Relaxed structures from a DFT study of an interstitial N2 molecule in amorphous In-Zn oxide (In:Zn = 1:3)

They can include metastable forms and reference structures, such as a clean host or a free molecule. Learned potentials proposed many of the starting structures, and made any amorphous part.

A periodic cell (In18N2O81Zn54), relaxed in r2SCAN:
155
Lattice="12.3602 0 0 0 12.3602 0 0 0 12.3602" pbc="T T T"
O 11.138 9.971 0.118
N 6.428 10.041 0.237
O 4.795 6.894 0.402
Zn 3.572 1.49 0.527
Zn 0.67 9.956 0.519
O 1.123 7.975 0.559
O 2.833 4.802 0.795
O 11.453 3.253 0.944
In 1.156 3.539 0.938
O 6.756 4.31 0.884
O 6.576 0.808 1.007
O 1.577 1.409 1.034
Zn 8.758 3.982 1.048
Zn 11.64 7.086 1.026
O 3.917 11.852 0.961
Zn 2.087 6.475 1.416
Zn 3.98 8.588 1.407
O 9.622 5.632 1.49
O 10.271 12.222 1.456
Zn 8.392 0.304 1.598
O 8.804 8.594 1.564
Zn 6.31 2.604 1.778
Zn 5.886 5.885 1.772
Zn 10.829 1.669 1.889
Zn 10.351 9.92 1.898
Zn 2.21 12.022 1.92
O 4.414 2.233 2
O 8.866 2.277 1.975
O 0.314 5.587 1.982
O 1.153 10.5 2.342
Zn 11.009 4.599 2.371
In 5.43 11.995 2.426
Zn 3.652 3.899 2.463
O 11.46 8.244 2.574
O 5.082 9.731 2.639
Zn 8.896 6.864 2.684
In 7.147 9.207 2.653
O 7.468 11.328 2.733
O 2.853 7.662 2.752
O 6.927 7.081 2.927
Zn 1.066 8.6 2.919
O 1.82 3.591 3.003
O 4.773 5.161 3.329
O 11.864 1.658 3.578
O 2.402 0.249 3.767
Zn 1.436 1.896 3.763
O 6.583 2.31 3.821
Zn 1.173 5.255 3.793
O 10.115 10.527 3.807
O 10.083 3.963 3.984
In 8.576 2.626 4.058
Zn 11.06 12.271 4.104
Zn 3.889 6.673 4.24
Zn 1.486 10.888 4.417
Zn 8.346 11.259 4.504
O 9.347 0.771 4.619
Zn 5.65 3.929 4.599
O 9.399 7.079 4.593
In 10.813 8.682 4.556
O 5.189 12.072 4.553
O 0.498 9.041 4.806
O 7.213 9.335 4.757
In 5.066 9.837 4.92
Zn 11.619 2.973 5.044
Zn 3.604 0.887 5.12
O 12.152 4.855 5.096
O 7.175 5.024 5.111
Zn 10.31 5.482 5.173
O 2.215 6.179 5.152
In 7.148 7.189 5.164
O 2.959 9.804 5.224
O 5.063 7.665 5.439
O 0.099 11.893 5.472
O 4.636 2.57 5.69
Zn 1.897 8.041 5.702
In 6.368 1.128 5.757
O 1.719 2.549 5.764
O 7.634 11.776 6.267
O 7.944 2.484 6.48
Zn 9.494 1.13 6.562
Zn 0.774 5.489 6.571
O 10.273 9.165 6.563
Zn 11.654 10.585 6.69
O 2.873 0.116 6.787
In 0.854 0.984 6.816
O 11.297 2.222 6.841
In 3.202 3.563 6.949
In 7.913 4.763 7.001
O 0.002 7.174 7.029
O 9.965 5.145 7.1
O 5.035 9.953 7.117
Zn 8.928 10.46 7.153
O 7.511 6.905 7.281
Zn 10.463 7.242 7.332
In 2.97 10.374 7.283
O 4.279 5.331 7.436
Zn 4.903 7.939 7.418
O 10.282 11.905 7.417
O 2.785 8.071 7.634
O 0.883 10.233 7.72
Zn 6.344 11.192 7.799
O 5.889 0.767 7.89
Zn 10.652 3.578 8.143
O 1.63 4.687 8.058
Zn 0.811 8.296 8.274
Zn 3.985 0.554 8.373
Zn 2.862 6.255 8.425
Zn 7.271 2.157 8.509
O 7.677 9.946 8.521
O 3.424 2.42 8.71
O 7.086 4.19 8.785
Zn 5.534 5.412 8.843
O 0.661 0.774 8.941
O 9.365 2.037 8.921
O 9.981 7.526 9.125
In 10.854 0.546 9.154
In 7.83 7.852 9.183
O 5.594 7.426 9.294
O 3.083 11.273 9.261
In 0.934 10.997 9.688
O 11.295 4.497 9.784
Zn 0.936 4.789 9.895
Zn 1.969 1.964 9.974
O 11.153 11.009 10.005
O 0.59 8.841 10.091
Zn 4.74 2.627 10.188
Zn 10.062 5.902 10.329
Zn 7.781 10.745 10.302
O 2.387 6.23 10.371
O 6.67 2.191 10.514
O 5.82 11.36 10.546
O 5.045 4.531 10.592
In 10.798 8.949 10.588
Zn 8.785 1.799 10.845
O 8.07 6.285 10.835
O 8.614 9.071 10.887
O 3.588 1.222 11.019
Zn 4.9 7.847 11.01
O 1.065 3.258 11.119
In 7.147 4.379 11.051
O 11.209 1.212 11.199
Zn 1.954 7.986 11.172
O 8.572 12.283 11.201
Zn 11.157 3.237 11.327
In 3.795 11.233 11.253
Zn 6.473 0.497 11.497
O 9.093 3.555 11.508
Zn 3.775 5.464 11.651
O 10.717 7.128 11.732
O 3.598 9.111 11.741
O 1.474 11.383 11.694
Zn 10.368 11.711 11.902
Zn 0.502 0.712 12.007
N 6.457 9.043 12.132
Zn 8.809 7.568 12.247

A periodic cell (In18N2O81Zn54), relaxed in HSE06:
155
Lattice="12.3602 0 0 0 12.3602 0 0 0 12.3602" pbc="T T T"
O 11.123 9.985 0.11
N 6.446 10.07 0.269
O 4.804 6.893 0.389
Zn 3.572 1.473 0.532
Zn 0.656 9.963 0.515
O 1.116 7.982 0.552
O 2.806 4.806 0.781
O 11.465 3.252 0.943
In 1.157 3.527 0.934
O 6.763 4.31 0.873
O 6.569 0.795 1.022
O 1.579 1.408 1.028
Zn 8.756 3.986 1.036
Zn 11.636 7.093 1.03
O 3.923 11.842 0.967
Zn 2.06 6.474 1.414
Zn 3.98 8.575 1.4
O 9.623 5.628 1.504
O 10.264 12.232 1.45
Zn 8.388 0.305 1.608
O 8.782 8.591 1.567
Zn 6.313 2.599 1.781
Zn 5.893 5.881 1.775
Zn 10.822 1.674 1.897
Zn 10.336 9.918 1.894
Zn 2.216 12.025 1.928
O 4.419 2.269 1.97
O 8.861 2.283 1.979
O 0.306 5.598 1.996
O 1.156 10.505 2.335
Zn 3.641 3.914 2.446
Zn 11.01 4.594 2.371
In 5.441 11.963 2.422
O 11.447 8.261 2.571
O 5.093 9.719 2.64
Zn 8.903 6.867 2.695
O 2.848 7.657 2.739
In 7.147 9.189 2.677
O 7.468 11.308 2.73
O 6.935 7.073 2.942
Zn 1.062 8.61 2.91
O 1.813 3.592 2.99
O 4.772 5.155 3.329
O 11.862 1.662 3.582
O 2.402 0.259 3.77
Zn 1.433 1.904 3.77
O 6.598 2.321 3.835
Zn 1.163 5.243 3.802
O 10.117 10.532 3.81
O 10.072 3.957 3.989
In 8.584 2.614 4.053
Zn 11.064 12.276 4.122
Zn 3.886 6.669 4.237
Zn 1.49 10.892 4.417
In 10.815 8.695 4.55
Zn 8.349 11.267 4.494
O 5.201 12.069 4.54
O 9.353 0.782 4.628
Zn 5.659 3.934 4.607
O 9.419 7.087 4.601
O 0.493 9.039 4.797
O 7.194 9.323 4.763
In 5.056 9.829 4.917
Zn 3.611 0.874 5.125
Zn 11.603 2.969 5.051
O 12.145 4.844 5.101
O 7.164 5.043 5.145
O 2.207 6.191 5.144
Zn 10.302 5.471 5.18
In 7.144 7.191 5.177
O 2.959 9.807 5.231
O 5.061 7.666 5.441
O 0.109 11.9 5.481
O 4.643 2.564 5.694
Zn 1.89 8.047 5.705
In 6.37 1.132 5.754
O 1.739 2.538 5.777
O 7.643 11.78 6.252
O 7.934 2.481 6.487
O 10.281 9.176 6.549
Zn 9.493 1.133 6.575
Zn 0.776 5.498 6.565
Zn 11.662 10.59 6.696
O 2.871 0.109 6.791
In 0.861 0.986 6.816
O 11.31 2.218 6.847
In 3.212 3.544 6.96
In 7.914 4.777 7.013
O 12.358 7.173 7.045
O 9.956 5.137 7.104
O 5.019 9.961 7.103
Zn 8.941 10.465 7.168
O 7.538 6.916 7.284
Zn 10.459 7.264 7.336
In 2.964 10.38 7.283
O 4.278 5.302 7.45
Zn 4.889 7.957 7.418
O 10.289 11.908 7.425
O 2.783 8.066 7.638
O 0.892 10.232 7.726
Zn 6.356 11.18 7.756
O 5.891 0.754 7.872
O 1.631 4.677 8.049
Zn 10.651 3.576 8.146
Zn 0.817 8.301 8.278
Zn 3.991 0.542 8.372
Zn 2.863 6.239 8.419
Zn 7.263 2.16 8.492
O 7.677 9.946 8.518
O 3.437 2.41 8.709
O 7.088 4.192 8.781
O 0.665 0.766 8.932
O 9.384 2.019 8.911
Zn 5.537 5.415 8.852
O 9.982 7.548 9.129
In 10.872 0.54 9.153
In 7.835 7.854 9.182
O 5.598 7.429 9.285
O 3.078 11.262 9.265
In 0.934 10.99 9.688
O 11.297 4.497 9.792
Zn 0.941 4.776 9.888
Zn 1.984 1.957 9.966
O 11.16 11.007 9.996
O 0.578 8.846 10.093
Zn 4.747 2.628 10.193
Zn 10.073 5.919 10.324
Zn 7.755 10.739 10.303
O 2.396 6.232 10.368
O 6.678 2.188 10.504
O 5.059 4.527 10.6
In 10.789 8.96 10.594
O 5.804 11.362 10.566
Zn 8.779 1.796 10.815
O 8.07 6.277 10.821
O 8.601 9.066 10.88
O 3.6 1.218 11.018
In 7.155 4.377 11.046
Zn 4.896 7.852 11
O 1.073 3.245 11.116
O 11.213 1.204 11.19
Zn 1.944 7.985 11.167
O 8.558 12.281 11.194
Zn 11.154 3.229 11.327
In 3.792 11.23 11.25
Zn 6.477 0.5 11.502
O 9.087 3.546 11.503
Zn 3.778 5.457 11.653
O 10.712 7.144 11.732
O 3.599 9.114 11.732
O 1.472 11.383 11.682
Zn 10.35 11.721 11.896
Zn 0.506 0.708 12.004
Zn 8.811 7.572 12.237
N 6.438 9.089 12.153

A periodic cell (In18O81Zn54), relaxed in r2SCAN:
153
Lattice="12.3602 0 0 0 12.3602 0 0 0 12.3602" pbc="T T T"
O 11.123 9.984 0.106
O 4.943 6.983 0.34
Zn 3.564 1.525 0.52
O 1.107 8.021 0.537
Zn 0.656 9.995 0.514
O 2.842 4.884 0.767
O 11.462 3.29 0.917
In 1.167 3.588 0.905
O 6.759 4.317 0.857
O 6.566 0.861 1.014
O 1.564 1.451 1.019
Zn 8.753 3.983 1.026
Zn 11.635 7.135 0.999
O 3.879 11.905 0.985
Zn 4.02 8.608 1.345
O 9.585 5.66 1.446
Zn 2.056 6.527 1.402
O 10.307 12.25 1.448
Zn 8.408 0.329 1.54
O 8.821 8.592 1.528
Zn 5.931 5.899 1.742
Zn 6.284 2.639 1.778
Zn 10.854 1.7 1.873
Zn 10.343 9.943 1.888
Zn 2.181 12.078 1.937
O 4.388 2.299 1.982
O 8.893 2.289 1.954
O 0.299 5.625 1.958
Zn 10.99 4.636 2.328
O 1.128 10.545 2.338
Zn 3.642 3.969 2.436
In 5.445 12.011 2.39
In 7.119 9.214 2.503
O 5.092 9.77 2.541
O 11.465 8.266 2.565
O 7.488 11.323 2.643
Zn 8.92 6.894 2.683
O 2.873 7.707 2.707
O 6.946 7.095 2.893
Zn 1.078 8.644 2.907
O 1.812 3.64 2.975
O 4.797 5.193 3.302
O 11.872 1.69 3.571
O 2.395 0.295 3.778
Zn 1.446 1.953 3.762
O 6.589 2.332 3.806
Zn 1.146 5.294 3.772
O 10.124 10.544 3.79
In 8.587 2.639 4.028
O 10.078 4.002 3.954
Zn 11.057 12.295 4.077
Zn 3.888 6.701 4.191
Zn 1.495 10.922 4.418
In 10.822 8.707 4.549
Zn 8.331 11.22 4.455
O 5.206 12.086 4.521
O 9.337 0.78 4.592
Zn 5.657 3.947 4.578
O 9.408 7.104 4.589
O 7.202 9.353 4.639
O 0.51 9.063 4.798
In 5.083 9.851 4.874
Zn 11.608 3 5.026
Zn 3.623 0.909 5.112
O 12.147 4.878 5.094
O 7.18 5.049 5.089
O 2.215 6.212 5.115
In 7.152 7.22 5.114
Zn 10.301 5.496 5.177
O 2.979 9.835 5.2
O 5.065 7.685 5.389
O 0.098 11.92 5.455
In 6.39 1.127 5.74
O 4.659 2.586 5.691
Zn 1.923 8.071 5.683
O 1.74 2.58 5.763
O 7.655 11.756 6.23
Zn 9.503 1.139 6.528
O 7.944 2.486 6.471
Zn 0.793 5.512 6.554
O 10.277 9.194 6.556
Zn 11.671 10.604 6.669
O 2.884 0.125 6.774
In 0.865 1.007 6.797
O 11.296 2.247 6.824
In 3.226 3.59 6.946
In 7.882 4.795 6.99
O 0.001 7.185 7.027
O 9.937 5.174 7.102
O 5.064 9.944 7.082
Zn 8.957 10.49 7.224
O 7.454 6.944 7.258
Zn 10.467 7.276 7.323
In 3.002 10.382 7.278
O 4.298 5.372 7.432
Zn 4.941 7.925 7.374
O 10.305 11.931 7.397
O 2.796 8.094 7.608
O 0.904 10.254 7.701
Zn 6.392 11.168 7.743
O 5.902 0.73 7.886
O 1.652 4.717 8.043
Zn 10.633 3.592 8.127
Zn 0.815 8.32 8.256
Zn 3.991 0.564 8.359
Zn 2.872 6.29 8.421
Zn 7.277 2.148 8.489
O 7.7 10.001 8.6
O 3.434 2.432 8.697
O 7.061 4.18 8.761
O 0.671 0.785 8.924
O 9.358 2.037 8.919
Zn 5.53 5.437 8.865
In 10.864 0.563 9.138
O 9.961 7.581 9.108
In 7.812 7.872 9.177
O 5.603 7.464 9.294
O 3.113 11.279 9.267
In 0.936 11.007 9.671
O 11.301 4.511 9.76
Zn 0.951 4.803 9.876
Zn 1.978 1.97 9.961
O 11.142 11.02 9.993
O 0.576 8.86 10.073
Zn 4.733 2.644 10.187
Zn 10.072 5.923 10.281
O 2.401 6.253 10.362
O 6.654 2.158 10.491
Zn 7.654 10.631 10.517
O 5.05 4.541 10.597
In 10.758 8.969 10.594
Zn 8.778 1.756 10.843
O 8.095 6.234 10.782
O 5.811 11.192 10.869
O 3.593 1.227 11.012
In 7.157 4.352 11.023
Zn 4.968 7.99 10.994
O 8.518 8.986 10.961
O 1.077 3.275 11.098
O 11.204 1.229 11.178
Zn 1.938 7.999 11.15
Zn 11.139 3.257 11.305
In 3.757 11.239 11.3
O 8.541 12.261 11.268
Zn 6.45 0.494 11.508
O 9.085 3.518 11.496
Zn 3.83 5.557 11.646
O 10.726 7.132 11.7
O 3.585 9.12 11.738
O 1.46 11.408 11.679
Zn 10.369 11.73 11.892
Zn 0.494 0.744 11.998
Zn 8.79 7.481 12.251
